Relaxed structures from a DFT study of the aqueous equilibrium [In(C2H6O7P2)(H2O)4]⁺ ⇌ [In(C2H6O7P2)(OH)(H2O)3] + H⁺; ligand, in any protonation state: 1-hydroxyethane-1,1-diphosphonate

They can include metastable forms and fragments. Learned potentials proposed many of the starting structures.

A dissolved species (2 C, 14 H, 1 In, 11 O and 2 P atoms, charge +1, singlet), relaxed in B3LYP-D4 in a continuum of water:
30
pbc="F F F"
In -0.586 -1.56 0.454
O -1.281 0.379 0.93
P -0.943 1.795 0.451
O -0.412 2.61 1.731
O -2.044 2.575 -0.169
C 0.551 1.712 -0.655
C 0.85 3.095 -1.239
O 1.677 1.236 0.113
P 0.306 0.479 -2.015
O 0.239 -0.916 -1.385
O -0.814 0.894 -2.896
O 1.667 0.529 -2.86
H 1 3.821 -0.425
H 1.765 3.055 -1.846
H 0.021 3.444 -1.868
O -0.024 -3.645 -0.03
O 1.41 -1.147 1.341
O -2.593 -2.077 -0.345
O -1.301 -2.369 2.39
H 0.168 2.102 2.325
H 2.029 1.964 0.652
H 2.436 0.133 -2.414
H 0.879 -3.747 -0.38
H -0.1 -4.277 0.707
H 1.414 -1.093 2.311
H 1.645 -0.24 1.004
H -2.977 -1.388 -0.916
H -2.618 -2.899 -0.865
H -1.756 -1.71 2.945
H -0.606 -2.755 2.952

A dissolved species (2 C, 14 H, 1 In, 11 O and 2 P atoms, charge +1, singlet), relaxed in B3LYP-D4 in a continuum of water:
30
pbc="F F F"
In -0.574 -1.555 0.487
O -1.304 0.388 0.889
P -0.958 1.798 0.398
O -0.435 2.626 1.672
O -2.052 2.572 -0.239
C 0.545 1.699 -0.695
C 0.84 3.069 -1.311
O 1.669 1.248 0.093
P 0.317 0.43 -2.024
O 0.267 -0.95 -1.359
O -0.808 0.81 -2.914
O 1.677 0.475 -2.87
H 0.973 3.817 -0.514
H 1.763 3.02 -1.904
H 0.017 3.394 -1.959
O 0.005 -3.647 0.053
O 1.41 -1.102 1.38
O -2.57 -2.108 -0.316
O -1.299 -2.306 2.442
H 0.139 2.124 2.276
H 2.012 1.991 0.618
H 2.452 0.1 -2.416
H 0.937 -3.761 -0.205
H -0.151 -4.277 0.779
H 1.402 -1.021 2.349
H 1.641 -0.202 1.021
H -2.978 -1.407 -0.855
H -2.577 -2.908 -0.87
H -1.75 -1.63 2.98
H -0.61 -2.686 3.015

A dissolved species (2 C, 14 H, 1 In, 11 O and 2 P atoms, charge +1, singlet), relaxed in B3LYP-D4 in a continuum of water:
30
pbc="F F F"
In -0.573 -1.527 0.456
O -1.295 0.417 0.879
P -0.944 1.832 0.408
O -0.406 2.64 1.691
O -2.038 2.625 -0.207
C 0.551 1.739 -0.697
C 0.847 3.115 -1.299
O 1.677 1.273 0.077
P 0.302 0.486 -2.037
O 0.257 -0.901 -1.386
O -0.832 0.879 -2.909
O 1.652 0.535 -2.9
H 1.763 3.068 -1.904
H 0.018 3.453 -1.933
H 0.994 3.852 -0.495
O 0.147 -3.6 0.146
O 1.401 -1.076 1.366
O -2.477 -2.136 -0.503
O -1.467 -2.222 2.36
H 0.183 2.132 2.276
H 2.03 2.01 0.604
H 2.429 0.146 -2.462
H 1.047 -3.771 0.476
H -0.416 -4.299 0.523
H 1.389 -0.999 2.335
H 1.638 -0.176 1.01
H -2.443 -2.136 -1.476
H -2.821 -3.009 -0.245
H -1.692 -1.501 2.974
H -0.923 -2.85 2.869

A dissolved species (2 C, 14 H, 1 In, 11 O and 2 P atoms, charge +1, singlet), relaxed in B3LYP-D4 in a continuum of water:
30
pbc="F F F"
In -0.665 -1.607 -0.01
O 2.438 -0.203 -0.877
P 1.256 0.593 -1.336
O 1.631 1.306 -2.712
O -0.027 -0.229 -1.544
C 0.843 2.009 -0.197
C 2.128 2.628 0.348
O 0.154 3 -0.967
P -0.308 1.393 1.119
O -0.011 -0.089 1.384
O -1.719 1.669 0.679
O 0.113 2.232 2.403
H 2.667 1.917 0.988
H 1.887 3.525 0.935
H 2.786 2.918 -0.485
O -1.278 -3.164 -1.448
O -2.652 -0.654 -0.173
O 1.382 -2.429 0.093
O -1.253 -2.948 1.646
H 0.986 1.976 -3.003
H -0.794 2.779 -0.99
H -0.489 2.151 3.165
H -2.213 -3.127 -1.718
H -1.118 -4.079 -1.155
H -3.332 -1.038 0.406
H -2.501 0.288 0.142
H 1.964 -1.699 -0.279
H 1.528 -3.216 -0.458
H -1.296 -2.508 2.514
H -2.109 -3.397 1.529

A dissolved species (2 C, 16 H, 1 In, 12 O and 2 P atoms, charge +1, singlet), relaxed in B3LYP-D4 in a continuum of water:
33
pbc="F F F"
In -0.654 -0.085 -1.379
O -0.926 -1.075 0.554
P 0.22 -1.33 1.525
O -0.451 -2.171 2.709
O 1.417 -2.026 0.946
C 0.74 0.281 2.272
C -0.367 0.849 3.164
O 1.891 0.06 3.093
P 1.15 1.543 0.97
O 0.055 1.516 -0.092
O 2.439 0.937 0.199
O 1.458 2.855 1.597
H -1.28 1.037 2.582
H -0.602 0.139 3.969
H -0.035 1.796 3.612
O -2.155 -1.623 -2.109
O -2.631 0.902 -0.799
O -1.167 0.76 -3.399
O 0.61 -1.973 -1.629
O 1.316 0.721 -2.368
H 0.182 -2.541 3.35
H 2.577 -0.398 2.579
H 3.3 1.141 0.602
H -1.75 -2.332 -2.637
H -2.886 -1.276 -2.648
H -3.121 1.323 -1.525
H -2.477 1.606 -0.145
H -2.116 0.809 -3.604
H -0.809 1.65 -3.559
H 1.309 -1.932 -2.302
H 1.068 -2.132 -0.757
H 1.693 0.202 -3.097
H 2.005 0.765 -1.674

A dissolved species (2 C, 16 H, 1 In, 12 O and 2 P atoms, charge +1, singlet), relaxed in B3LYP-D4 in a continuum of water:
33
pbc="F F F"
In -1.485 0.347 0.561
O 0.599 -0.125 1.232
P 1.804 0.558 0.585
O 1.639 2.023 0.304
O 3.072 0.401 1.549
C 2.24 -0.407 -0.937
C 3.186 0.397 -1.825
O 2.925 -1.605 -0.555
P 0.673 -0.834 -1.849
O 0.9 -0.985 -3.309
O -0.409 0.135 -1.391
O 0.243 -2.253 -1.176
H 3.502 -0.219 -2.678
H 2.695 1.302 -2.206
H 4.078 0.697 -1.253
O -2.919 0.952 -1.13
O -1.342 0.721 2.836
O -0.932 2.478 0.45
O -1.774 -1.842 0.589
O -3.66 0.246 1.323
H 3.31 -0.517 1.77
H 2.304 -2.221 -0.132
H 0.565 -3.047 -1.636
H -3.734 0.425 -1.182
H -2.428 0.776 -1.952
H -0.421 0.476 3.039
H -1.899 0.184 3.424
H 0.077 2.481 0.405
H -1.175 2.98 1.247
H -2.658 -2.133 0.306
H -1.127 -2.245 -0.041
H -3.794 -0.266 2.138
H -4.056 1.118 1.494

A dissolved species with 12 outer waters (2 C, 38 H, 1 In, 23 O and 2 P atoms, charge +1, singlet), relaxed in B3LYP-D4 in a continuum of water:
66
pbc="F F F"
In -0.565 -0.697 -0.433
O 2.491 0.964 -1.392
P 1.234 1.65 -1.844
O 1.496 2.342 -3.237
O 0.024 0.705 -1.994
C 0.741 3.032 -0.691
C 1.992 3.697 -0.121
O 0.014 4.013 -1.44
P -0.39 2.389 0.638
O 0.005 0.927 0.912
O -1.801 2.575 0.153
O -0.15 3.238 1.935
H 2.542 3.006 0.529
H 1.703 4.58 0.465
H 2.659 4.017 -0.935
O -0.98 -2.244 -1.89
O -2.58 0.129 -0.666
O 1.517 -1.356 -0.303
O -1.087 -1.816 1.359
H 0.678 2.67 -3.744
H -0.921 3.744 -1.47
H 0.657 3.01 2.544
H -1.836 -2.116 -2.395
H -0.932 -3.179 -1.55
H -3.294 -0.422 -0.232
H -2.561 1.047 -0.291
H 2.137 -0.797 -0.818
H 1.759 -2.313 -0.291
H -0.297 -2.133 1.879
H -1.696 -2.591 1.218
O 2.018 0.076 2.562
H 2.813 0.208 1.989
H 1.273 0.356 1.979
O 1.675 -3.936 0.382
H 2.455 -4.512 0.397
H 1.573 -3.58 1.298
O 1.153 -2.503 2.66
H 1.572 -1.601 2.696
H 1.087 -2.812 3.576
O 4.054 0.717 0.836
H 4.683 0.019 0.598
H 3.511 0.858 0.024
O -0.683 -4.661 -0.789
H -0.596 -5.454 -1.338
H 0.192 -4.526 -0.344
O -4.344 -1.554 0.367
H -5.1 -1.719 -0.218
H -3.865 -2.41 0.424
O -0.595 3.058 -4.617
H -1.113 2.222 -4.551
H -1.13 3.728 -4.163
O 1.803 2.688 3.472
H 1.969 1.731 3.305
H 1.504 2.755 4.41
O -1.555 0.483 -4.193
H -1.036 0.027 -4.873
H -0.96 0.516 -3.402
O -2.75 -3.819 0.765
H -2.099 -4.293 0.192
H -2.999 -4.44 1.466
O 0.938 2.994 6.067
H 1.534 2.604 6.727
H 0.083 2.564 6.229
O -3.105 -1.662 -3.351
H -2.687 -0.834 -3.693
H -3.834 -1.361 -2.786

A dissolved species with 12 outer waters (2 C, 40 H, 1 In, 24 O and 2 P atoms, charge +1, singlet), relaxed in B3LYP-D4 in a continuum of water:
69
pbc="F F F"
In -0.427 -0.804 -0.539
O 3.15 0.326 -0.359
P 2.18 1.218 -1.079
O 2.924 1.925 -2.294
O 0.944 0.522 -1.659
C 1.616 2.598 0.021
C 2.814 3.347 0.606
O 0.835 3.505 -0.781
P 0.48 1.886 1.313
O 0.384 0.381 1.125
O -0.84 2.613 1.142
O 1.168 2.177 2.698
H 3.452 2.679 1.196
H 2.463 4.164 1.253
H 3.412 3.777 -0.211
O -0.859 -3.029 -1.126
O -2.046 0.834 -0.517
O 1.536 -1.894 -0.121
O -1.625 -1.655 1.171
H 2.292 2.379 -2.917
H -0.068 3.528 -0.408
H 0.607 1.833 3.506
H -0.142 -3.313 -1.743
H -0.792 -3.629 -0.339
H -2.898 0.425 -0.231
H -1.803 1.528 0.147
H 2.254 -1.212 -0.154
H 1.719 -2.516 -0.87
H -1.319 -1.372 2.078
H -2.578 -1.417 1.065
O -1.239 -0.857 -2.639
H -2.124 -1.283 -2.645
H -1.36 0.07 -2.986
O -3.425 -2.422 -1.977
H -2.643 -2.934 -1.674
H -3.96 -3.029 -2.51
O 1.836 -2.083 2.732
H 1.659 -2.251 1.785
H 2.427 -1.291 2.707
O 3.418 0.184 2.429
H 3.367 0.255 1.448
H 2.829 0.895 2.738
O 0.84 3.156 -3.5
H 0.735 3.536 -2.598
H 0.926 3.91 -4.102
O -1.623 1.726 -3.269
H -0.783 2.214 -3.411
H -1.819 1.823 -2.319
O -4.028 -0.882 0.2
H -4.942 -0.835 0.516
H -4.022 -1.478 -0.588
O -0.818 -4.341 1.238
H -1.491 -5.028 1.357
H -1.251 -3.504 1.505
O -0.329 1.31 4.559
H -0.437 0.362 4.296
H -1.171 1.745 4.275
O 1.723 -1.036 -3.863
H 1.396 -0.443 -3.15
H 1.058 -0.969 -4.565
O -0.568 -1.249 3.605
H -0.91 -1.907 4.23
H 0.342 -1.573 3.345
O 1.511 -3.32 -2.427
H 1.631 -2.564 -3.06
H 2.034 -4.061 -2.767
O -2.445 2.627 3.38
H -1.948 2.64 2.526
H -3.23 2.086 3.208
